Relaxed surfaces of Sc6Pd5 (Immm)

Miller indices refer to the conventional cell with roughly a = 4.5 Å, b = 6.6 Å, c = 13.7 Å. A slab's termination, or an adsorbate's site, needn't be the most stable one. Unless it was free, the lattice is the bulk crystal's, which may come from another functional.

A (001) slab (20 Pd and 24 Sc atoms), relaxed in r2SCAN:
44
Lattice="4.5841 0 0 0 13.2577 0 0 0 28.6978" pbc="T T F"
Sc 0 1.621 7.591
Sc 0 11.637 7.591
Pd 2.292 0 7.764
Sc 2.292 4.952 9.597
Sc 2.292 8.306 9.597
Pd 0 0 9.789
Sc 2.292 1.681 9.831
Sc 2.292 11.577 9.831
Pd 0 3.257 9.873
Pd 0 6.629 9.896
Pd 0 10.001 9.873
Pd 2.292 6.629 11.91
Pd 2.292 0 12.044
Pd 2.292 3.44 12.037
Sc 0 5.022 12.043
Sc 0 8.236 12.043
Pd 2.292 9.818 12.037
Sc 0 1.657 12.132
Sc 0 11.6 12.132
Sc 2.292 1.657 14.349
Pd 0 3.331 14.349
Sc 2.292 5.043 14.349
Sc 2.292 8.215 14.349
Pd 0 9.926 14.349
Sc 2.292 11.6 14.349
Sc 0 1.657 16.566
Sc 0 11.6 16.566
Pd 2.292 0 16.654
Pd 2.292 3.44 16.661
Sc 0 5.022 16.655
Sc 0 8.236 16.655
Pd 2.292 9.818 16.661
Pd 2.292 6.629 16.788
Pd 0 3.257 18.825
Pd 0 6.629 18.802
Pd 0 10.001 18.825
Pd 0 0 18.909
Sc 2.292 1.681 18.867
Sc 2.292 11.577 18.867
Sc 2.292 4.952 19.1
Sc 2.292 8.306 19.1
Pd 2.292 0 20.934
Sc 0 1.621 21.106
Sc 0 11.637 21.106

A (001) slab (10 Pd and 12 Sc atoms), relaxed in r2SCAN with the first 7 atoms held:
22
Lattice="4.5841 0 0 0 6.6289 0 0 0 26.4404" pbc="T T F"
Pd 2.292 0 11.949
Sc 0 1.631 12.092
Pd 2.292 3.314 12.059
Sc 0 4.998 12.092
Sc 2.292 1.627 14.349
Pd 0 3.314 14.349
Sc 2.292 5.002 14.349
Sc 0 1.56 7.454
Sc 0 5.069 7.454
Pd 2.292 0 7.667
Sc 2.292 1.688 9.729
Pd 0 3.314 9.679
Sc 2.292 4.941 9.729
Pd 0 0 9.757
Sc 0 1.635 16.611
Sc 0 4.994 16.611
Pd 2.292 0 16.731
Pd 2.292 3.314 16.666
Pd 0 0 18.742
Pd 0 3.314 18.707
Sc 2.292 1.661 19.011
Sc 2.292 4.968 19.011

A (100) slab (25 Pd and 30 Sc atoms), relaxed in r2SCAN:
55
Lattice="6.6289 0 0 0 13.7978 0 0 0 24.0683" pbc="T T F"
Sc 1.637 0 7.363
Sc 4.992 0 7.363
Sc 1.705 4.57 7.472
Sc 4.924 4.57 7.472
Sc 1.705 9.227 7.472
Sc 4.924 9.227 7.472
Pd 0 2.326 7.639
Pd 3.314 2.266 7.622
Pd 0 11.472 7.639
Pd 3.314 11.531 7.622
Pd 3.314 6.899 7.715
Pd 0 0 9.722
Sc 1.682 2.236 9.745
Sc 4.947 2.236 9.745
Pd 0 4.557 9.668
Pd 0 9.241 9.668
Sc 1.682 11.562 9.745
Sc 4.947 11.562 9.745
Pd 3.314 4.592 9.761
Sc 1.609 6.899 9.75
Sc 5.02 6.899 9.75
Pd 3.314 9.206 9.761
Sc 1.691 0 12.034
Sc 4.938 0 12.034
Pd 0 2.27 12.034
Pd 3.314 2.404 12.034
Sc 1.612 4.633 12.034
Sc 5.017 4.633 12.034
Pd 3.314 6.899 12.034
Sc 1.612 9.165 12.034
Sc 5.017 9.165 12.034
Pd 3.314 11.394 12.034
Pd 0 11.528 12.034
Pd 0 0 14.346
Sc 1.682 2.236 14.324
Sc 4.947 2.236 14.324
Pd 3.314 4.592 14.307
Sc 1.609 6.899 14.318
Sc 5.02 6.899 14.318
Pd 3.314 9.206 14.307
Sc 1.682 11.562 14.324
Sc 4.947 11.562 14.324
Pd 0 4.557 14.4
Pd 0 9.241 14.4
Pd 0 2.326 16.429
Pd 3.314 2.266 16.446
Pd 3.314 6.899 16.353
Pd 0 11.472 16.429
Pd 3.314 11.531 16.446
Sc 1.705 4.57 16.596
Sc 4.924 4.57 16.596
Sc 1.705 9.227 16.596
Sc 4.924 9.227 16.596
Sc 1.637 0 16.705
Sc 4.992 0 16.705

A (123) slab (25 Pd and 30 Sc atoms), relaxed in r2SCAN:
55
Lattice="7.9896 0 0 0.1197 11.313 0 0 0 24.2785" pbc="T T F"
Sc 1.966 2.725 7.435
Sc 4.601 0.862 7.453
Sc 7.324 4.552 7.535
Sc 4.621 6.496 7.508
Sc 2.072 8.413 7.486
Sc 7.343 10.365 7.58
Pd 4.663 3.679 7.722
Pd 2.037 5.531 7.719
Pd 4.694 9.369 7.687
Pd 2.038 11.218 7.713
Pd 7.25 1.781 7.754
Pd 3.23 1.801 9.763
Pd 0.645 3.67 9.812
Pd 5.997 5.595 9.755
Sc 0.645 6.529 9.756
Pd 3.349 7.471 9.788
Sc 6.05 8.407 9.773
Pd 0.784 9.313 9.792
Sc 3.461 10.322 9.832
Sc 0.604 0.846 9.861
Sc 5.929 2.657 9.879
Sc 3.334 4.599 9.865
Sc 7.251 4.59 12.111
Pd 1.913 5.559 12.065
Sc 4.666 6.49 12.111
Pd 7.332 7.442 12.108
Pd 4.702 9.322 12.139
Sc 7.355 10.264 12.114
Sc 4.618 0.842 12.167
Pd 7.371 1.773 12.213
Sc 2.033 2.742 12.167
Sc 2.048 8.381 12.164
Pd 2.072 11.203 12.17
Sc 5.95 2.733 14.414
Sc 3.355 4.675 14.4
Sc 0.69 6.486 14.417
Sc 5.943 8.323 14.447
Sc 0.649 0.803 14.522
Pd 3.287 1.737 14.524
Pd 0.65 3.662 14.466
Pd 6.053 5.531 14.515
Pd 0.63 9.332 14.487
Sc 3.353 10.238 14.505
Pd 6.054 11.174 14.49
Pd 2.034 5.551 16.524
Pd 7.247 1.801 16.559
Pd 4.621 3.653 16.557
Pd 7.366 7.427 16.565
Pd 4.71 9.276 16.592
Sc 1.96 2.78 16.744
Sc 2.061 8.28 16.699
Sc 4.663 0.836 16.771
Sc 7.318 4.607 16.843
Sc 4.683 6.47 16.825
Sc 7.331 10.232 16.793

A (011) slab (10 Pd and 12 Sc atoms), relaxed in r2SCAN:
22
Lattice="4.5841 0 0 2.2921 7.6538 0 0 0 25.8652" pbc="T T F"
Sc 2.292 1.581 7.581
Pd 2.292 4.128 8.295
Sc 2.292 6.915 8.488
Pd 4.584 1.922 9.01
Sc 4.584 4.81 9.385
Pd 4.584 7.64 9.841
Sc 2.292 2.753 10.561
Pd 2.292 5.619 10.965
Sc 4.584 0.716 11.491
Pd 4.584 3.595 11.899
Sc 4.584 6.342 12.413
Sc 2.292 4.182 13.453
Pd 2.292 6.93 13.966
Sc 4.584 2.155 14.374
Pd 4.584 4.905 14.901
Sc 2.292 0.118 15.304
Pd 2.292 2.884 16.024
Sc 2.292 5.714 16.481
Pd 4.584 0.948 16.855
Sc 4.584 3.61 17.377
Pd 4.584 6.396 17.57
Sc 2.292 1.289 18.284
